Relaxed surfaces of Pt8Ru (I4/mmm)

Miller indices refer to the conventional cell with roughly a = 8.3 Å, c = 3.9 Å. A slab's termination, or an adsorbate's site, needn't be the most stable one. Unless it was free, the lattice is the bulk crystal's, which may come from another functional.

A (301) slab with H added as an adsorbate (1 H, 32 Pt and 4 Ru atoms, net moment 12.7 μB), relaxed in RPBE with the first 18 atoms held:
37
Lattice="8.4416 0 0 4.2092 7.3173 0 0 0 21.3601" pbc="T T F"
Pt 1.4 0.81 5.998
Pt 4.19 0.83 5.982
Pt 7.005 0.82 5.992
Pt 2.808 3.218 5.982
Ru 5.619 3.25 6.04
Pt 8.387 3.234 5.966
Pt 4.203 5.663 5.992
Pt 6.985 5.657 5.966
Pt 9.829 5.685 6.004
Ru 2.805 1.622 8.272
Pt 5.585 1.627 8.253
Pt 8.454 1.606 8.32
Pt 4.195 4.03 8.253
Pt 9.844 4.041 8.301
Pt 7.014 4.057 8.262
Pt 5.607 6.528 8.32
Pt 8.411 6.518 8.301
Pt 11.248 6.506 8.34
Pt 2.796 0.018 10.537
Pt 4.202 2.441 10.531
Pt 1.41 2.414 10.552
Pt 7.051 2.428 10.566
Pt 5.613 4.899 10.558
Pt 8.447 4.882 10.61
Pt 11.256 4.909 10.617
Pt 9.87 7.315 10.597
Ru 12.649 7.316 10.588
Ru 9.839 5.741 12.831
Pt 1.405 0.792 12.856
Pt 4.239 0.801 12.87
Pt 7.057 0.786 12.881
Pt 2.853 3.259 12.911
Pt 5.63 3.257 12.863
Pt 8.424 3.262 12.937
Pt 4.21 5.726 12.881
Pt 7.061 5.712 12.894
H 9.86 3.896 13.819

A (301) slab with H added as an adsorbate (1 H, 32 Pt and 4 Ru atoms, net moment 12.5 μB), relaxed in RPBE with the first 18 atoms held:
37
Lattice="8.4416 0 0 4.2092 7.3173 0 0 0 21.3601" pbc="T T F"
Pt 1.4 0.81 5.998
Pt 4.19 0.83 5.982
Pt 7.005 0.82 5.992
Pt 2.808 3.218 5.982
Ru 5.619 3.25 6.04
Pt 8.387 3.234 5.966
Pt 4.203 5.663 5.992
Pt 6.985 5.657 5.966
Pt 9.829 5.685 6.004
Ru 2.805 1.622 8.272
Pt 5.585 1.627 8.253
Pt 8.454 1.606 8.32
Pt 4.195 4.03 8.253
Pt 9.844 4.041 8.301
Pt 7.014 4.057 8.262
Pt 5.607 6.528 8.32
Pt 8.411 6.518 8.301
Pt 11.248 6.506 8.34
Pt 2.801 0.022 10.545
Pt 1.416 2.417 10.545
Pt 4.209 2.434 10.531
Pt 7.048 2.421 10.556
Pt 5.613 4.903 10.556
Pt 8.444 4.884 10.597
Pt 11.256 4.901 10.619
Pt 9.861 7.313 10.619
Ru 12.649 7.316 10.589
Pt 1.379 0.798 12.85
Ru 9.838 5.69 12.829
Pt 4.261 0.805 12.927
Pt 7.061 0.793 12.882
Pt 2.823 3.292 12.927
Pt 5.665 3.276 12.851
Pt 8.474 3.288 12.892
Pt 4.208 5.725 12.882
Pt 7.076 5.706 12.892
H 3.392 1.962 13.959

A (301) slab with H added as an adsorbate (1 H, 32 Pt and 4 Ru atoms, net moment 12.6 μB), relaxed in RPBE with the first 18 atoms held:
37
Lattice="8.4416 0 0 4.2092 7.3173 0 0 0 21.3601" pbc="T T F"
Pt 1.4 0.81 5.998
Pt 4.19 0.83 5.982
Pt 7.005 0.82 5.992
Pt 2.808 3.218 5.982
Ru 5.619 3.25 6.04
Pt 8.387 3.234 5.966
Pt 4.203 5.663 5.992
Pt 6.985 5.657 5.966
Pt 9.829 5.685 6.004
Ru 2.805 1.622 8.272
Pt 5.585 1.627 8.253
Pt 8.454 1.606 8.32
Pt 4.195 4.03 8.253
Pt 9.844 4.041 8.301
Pt 7.014 4.057 8.262
Pt 5.607 6.528 8.32
Pt 8.411 6.518 8.301
Pt 11.248 6.506 8.34
Pt 2.789 0.011 10.549
Pt 1.401 2.412 10.549
Pt 4.205 2.432 10.515
Pt 7.049 2.424 10.565
Pt 5.616 4.901 10.565
Pt 8.442 4.883 10.612
Pt 11.256 4.907 10.604
Pt 9.866 7.31 10.604
Ru 12.647 7.315 10.584
Ru 9.872 5.71 12.838
Pt 1.4 0.81 12.863
Pt 4.235 0.812 12.866
Pt 7.05 0.789 12.877
Pt 5.608 3.244 12.851
Pt 2.816 3.266 12.866
Pt 4.199 5.718 12.877
Pt 8.466 3.248 12.954
Pt 7.037 5.719 12.954
H 8.33 4.818 13.847

A (301) slab with O added as an adsorbate (1 O, 32 Pt and 4 Ru atoms, net moment 9.9 μB), relaxed in RPBE with the first 18 atoms held:
37
Lattice="8.4416 0 0 4.2092 7.3173 0 0 0 21.3601" pbc="T T F"
Pt 1.4 0.81 5.998
Pt 4.19 0.83 5.982
Pt 7.005 0.82 5.992
Pt 2.808 3.218 5.982
Ru 5.619 3.25 6.04
Pt 8.387 3.234 5.966
Pt 4.203 5.663 5.992
Pt 6.985 5.657 5.966
Pt 9.829 5.685 6.004
Ru 2.805 1.622 8.272
Pt 5.585 1.627 8.253
Pt 8.454 1.606 8.32
Pt 4.195 4.03 8.253
Pt 9.844 4.041 8.301
Pt 7.014 4.057 8.262
Pt 5.607 6.528 8.32
Pt 8.411 6.518 8.301
Pt 11.248 6.506 8.34
Pt 2.8 0.022 10.526
Pt 1.416 2.416 10.526
Pt 4.214 2.437 10.506
Pt 7.046 2.431 10.536
Pt 5.62 4.895 10.536
Ru 0.002 0.001 10.567
Pt 8.472 4.9 10.612
Pt 11.241 4.926 10.638
Pt 9.875 7.287 10.638
Pt 4.24 0.832 12.847
Pt 7.092 0.828 12.847
Pt 2.836 3.26 12.847
Pt 5.638 3.261 12.842
Pt 4.254 5.735 12.847
Pt 1.419 0.821 12.853
Pt 8.472 3.272 12.864
Pt 7.061 5.712 12.864
Ru 9.817 5.678 13.242
O 9.947 5.754 14.919

A (301) slab with O added as an adsorbate (1 O, 32 Pt and 4 Ru atoms, net moment 9.5 μB), relaxed in RPBE with the first 18 atoms held:
37
Lattice="8.4416 0 0 4.2092 7.3173 0 0 0 21.3601" pbc="T T F"
Pt 1.4 0.81 5.998
Pt 4.19 0.83 5.982
Pt 7.005 0.82 5.992
Pt 2.808 3.218 5.982
Ru 5.619 3.25 6.04
Pt 8.387 3.234 5.966
Pt 4.203 5.663 5.992
Pt 6.985 5.657 5.966
Pt 9.829 5.685 6.004
Ru 2.805 1.622 8.272
Pt 5.585 1.627 8.253
Pt 8.454 1.606 8.32
Pt 4.195 4.03 8.253
Pt 9.844 4.041 8.301
Pt 7.014 4.057 8.262
Pt 5.607 6.528 8.32
Pt 8.411 6.518 8.301
Pt 11.248 6.506 8.34
Pt 2.772 0.032 10.546
Pt 7.009 2.445 10.541
Pt 9.825 2.427 10.536
Ru 8.418 0.018 10.583
Pt 4.18 2.435 10.55
Pt 5.595 4.929 10.59
Pt 8.433 4.907 10.586
Pt 11.229 4.923 10.595
Pt 9.842 7.312 10.594
Pt 1.34 0.847 12.854
Pt 4.183 0.934 12.916
Pt 7.025 0.86 12.852
Pt 2.735 3.344 12.878
Pt 5.564 3.297 12.872
Pt 8.396 3.274 12.864
Pt 6.922 5.689 12.94
Ru 9.844 5.696 12.884
Pt 4.112 5.757 12.901
O 8.556 6.449 14.057

A (301) slab (32 Pt and 4 Ru atoms, net moment 12.5 μB), relaxed in RPBE with the first 18 atoms held:
36
Lattice="8.4416 0 0 4.2092 7.3173 0 0 0 21.3601" pbc="T T F"
Pt 1.4 0.81 5.998
Pt 4.19 0.83 5.982
Pt 7.005 0.82 5.992
Pt 2.808 3.218 5.982
Ru 5.619 3.25 6.04
Pt 8.387 3.234 5.966
Pt 4.203 5.663 5.992
Pt 6.985 5.657 5.966
Pt 9.829 5.685 6.004
Ru 2.805 1.622 8.272
Pt 5.585 1.627 8.253
Pt 8.454 1.606 8.32
Pt 4.195 4.03 8.253
Pt 9.844 4.041 8.301
Pt 7.014 4.057 8.262
Pt 5.607 6.528 8.32
Pt 8.411 6.518 8.301
Pt 11.248 6.506 8.34
Pt 2.795 0.019 10.54
Pt 1.41 2.413 10.54
Pt 4.208 2.434 10.522
Ru -0.001 0 10.591
Pt 7.047 2.423 10.558
Pt 5.614 4.9 10.558
Pt 8.443 4.884 10.601
Pt 11.261 4.91 10.608
Pt 9.871 7.313 10.608
Ru 9.84 5.691 12.822
Pt 1.408 0.814 12.859
Pt 4.242 0.806 12.868
Pt 7.061 0.793 12.876
Pt 2.814 3.275 12.868
Pt 5.63 3.256 12.854
Pt 8.474 3.282 12.891
Pt 4.208 5.725 12.876
Pt 7.07 5.708 12.891
